Relaxed structures: Mg2LaTe3F

Biaxial strain was applied to Mg2LaTe3F in the (0001) plane. Positive strain is tensile. Indices refer to the conventional cell of the ordered crystal (P-6m2). The atoms and the rest of the lattice relaxed, so that the only stress is the imposed one.

Mg2LaTe3F (P-6m2), +0.8% biaxial strain in the (0001) plane, relaxed in PBEsol (VASP):
{"group": "P-6m2", "cell": {"a": 4.256, "c": 11.164}, "sites": [["F", "1b", 0, 0, 0.5], ["La", "1f", "2/3", "1/3", 0.5], ["Mg", "2g", 0, 0, 0.1516], ["Te", "1e", "2/3", "1/3", 0], ["Te", "2h", "1/3", "2/3", 0.2966]]}

Mg2LaTe3F (P-6m2), +1.6% biaxial strain in the (0001) plane, relaxed in PBEsol (VASP):
{"group": "P-6m2", "cell": {"a": 4.29, "c": 11.105}, "sites": [["F", "1b", 0, 0, 0.5], ["La", "1f", "2/3", "1/3", 0.5], ["Mg", "2g", 0, 0, 0.1519], ["Te", "1e", "2/3", "1/3", 0], ["Te", "2h", "1/3", "2/3", 0.2967]]}

Mg2LaTe3F (P-6m2), +2.4% biaxial strain in the (0001) plane, relaxed in PBEsol (VASP):
{"group": "P-6m2", "cell": {"a": 4.324, "c": 11.045}, "sites": [["F", "1b", 0, 0, 0.5], ["La", "1f", "2/3", "1/3", 0.5], ["Mg", "2g", 0, 0, 0.1521], ["Te", "1e", "2/3", "1/3", 0], ["Te", "2h", "1/3", "2/3", 0.2967]]}

Mg2LaTe3F (P-6m2), +2.4% biaxial strain in the (0001) plane, other dimensions held, relaxed in PBEsol (VASP):
{"group": "P-6m2", "cell": {"a": 4.324, "c": 11.224}, "sites": [["F", "1b", 0, 0, 0.5], ["La", "1f", "2/3", "1/3", 0.5], ["Mg", "2g", 0, 0, 0.1521], ["Te", "1e", "2/3", "1/3", 0], ["Te", "2h", "1/3", "2/3", 0.2972]]}
